Relaxed crystal structures

Tl3NbS4 (I-43m), relaxed in HSEsol:
{"group": "I-43m", "cell": {"a": 7.605}, "sites": [["Tl", "6b", 0, 0.5, 0.5], ["Nb", "2a", 0, 0, 0], ["S", "8c", 0.1718, 0.1718, 0.1718]]}

Tl3TaS4 (P-43m), relaxed in HSEsol:
{"group": "P-43m", "cell": {"a": 7.594}, "sites": [["Tl", "3d", 0.5, 0, 0], ["Ta", "1a", 0, 0, 0], ["S", "4e", 0.1718, 0.1718, 0.1718]]}

Tl3TaSe4 (P-43m), relaxed in HSEsol:
{"group": "P-43m", "cell": {"a": 7.788}, "sites": [["Tl", "3d", 0.5, 0, 0], ["Ta", "1a", 0, 0, 0], ["Se", "4e", 0.1765, 0.1765, 0.1765]]}

Tl3SbS4 (I-43m), relaxed in HSEsol:
{"group": "I-43m", "cell": {"a": 7.654}, "sites": [["Tl", "6b", 0, 0.5, 0.5], ["Sb", "2a", 0, 0, 0], ["S", "8c", 0.1764, 0.1764, 0.1764]]}

Tl3TaS4 (P-43m), relaxed in HSEsol:
{"group": "P-43m", "cell": {"a": 6.522}, "sites": [["Tl", "3c", 0, 0.5, 0.5], ["Ta", "1a", 0, 0, 0], ["S", "4e", 0.2007, 0.2007, 0.2007]]}

Tl3NbS4 (P-43m), relaxed in HSEsol:
{"group": "P-43m", "cell": {"a": 7.572}, "sites": [["Tl", "3d", 0.5, 0, 0], ["Nb", "1a", 0, 0, 0], ["S", "4e", 0.1722, 0.1722, 0.1722]]}
